Relaxed surfaces of CoNi2N (Cmmm)

Miller indices refer to the conventional cell with roughly a = 3.8 Å, b = 11.2 Å, c = 3.7 Å. A slab's termination, or an adsorbate's site, needn't be the most stable one. Unless it was free, the lattice is the bulk crystal's, which may come from another functional.

A (010) slab (4 Co, 4 N and 8 Ni atoms), relaxed in r2SCAN:
16
Lattice="3.6804 0 0 0 3.8043 0 0 0 23.4312" pbc="T T F"
N 0 0 6.937
Ni 1.84 0 7.135
Ni 0 1.902 7.189
Co 0 0 8.865
Co 1.84 1.902 8.877
N 0 0 10.72
Ni 0 1.902 10.673
Ni 1.84 0 10.756
N 0 1.902 12.711
Ni 1.84 1.902 12.676
Ni 0 0 12.757
Co 1.84 0 14.555
Co 0 1.902 14.566
Ni 0 0 16.242
Ni 1.84 1.902 16.296
N 0 1.902 16.494

A (010) slab with O added as an adsorbate (16 Co, 16 N, 32 Ni and 1 O atoms, net moment 0.1 μB), relaxed in r2SCAN with the first 32 atoms held:
65
Lattice="0 7.6085 0 -7.3609 -3.8043 0 0 0 23.4312" pbc="T T F"
N -3.68 0 5.687
N 0 0 5.687
N -3.68 3.804 5.687
N 0 3.804 5.687
Ni -3.68 -1.902 5.939
Ni -5.521 0 5.885
Ni -1.84 0 5.885
Ni -3.68 1.902 5.939
Ni 0 1.902 5.939
Ni -5.521 3.804 5.885
Ni -1.84 3.804 5.885
Ni 0 5.706 5.939
Co -5.521 -1.902 7.627
Co -3.68 0 7.615
Co 0 0 7.615
Co -5.521 1.902 7.627
Co -1.84 1.902 7.627
Co -3.68 3.804 7.615
Co 0 3.804 7.615
Co -1.84 5.706 7.627
Ni -3.68 -1.902 9.423
Ni -3.68 1.902 9.423
Ni 0 1.902 9.423
Ni 0 5.706 9.423
Ni -5.521 0 9.506
N -3.68 0 9.47
Ni -1.84 0 9.506
N 0 0 9.47
Ni -5.521 3.804 9.506
N -3.68 3.804 9.47
Ni -1.84 3.804 9.506
N 0 3.804 9.47
Ni -5.521 -1.903 11.395
Ni -5.521 1.903 11.395
Ni -1.841 1.892 11.438
Ni -1.841 5.716 11.438
Ni -3.66 0 11.505
Ni -0.021 0 11.504
N -3.68 1.905 11.469
N -0.001 1.905 11.465
Ni -3.667 3.804 11.509
Ni -0.015 3.804 11.507
N -3.68 5.703 11.469
N -0.001 5.703 11.465
Co -7.282 -1.914 13.323
Co -3.759 -1.889 13.325
Co -5.527 0 13.27
Co -1.84 0 13.296
Co -7.282 1.914 13.323
Co -3.759 1.889 13.325
Co -5.515 3.804 13.27
Co -1.84 3.804 13.28
Ni -7.357 0 14.989
Ni -3.685 3.804 14.99
Ni -5.521 -1.903 15.065
Ni -3.836 0 15.075
Ni -5.521 1.903 15.065
Ni -1.84 2.052 15.134
Ni -7.206 3.804 15.071
Ni -1.84 5.557 15.134
N -7.336 -1.858 15.232
O -1.841 0 15.226
N -7.336 1.858 15.232
N -3.706 1.947 15.234
N -3.706 5.661 15.234
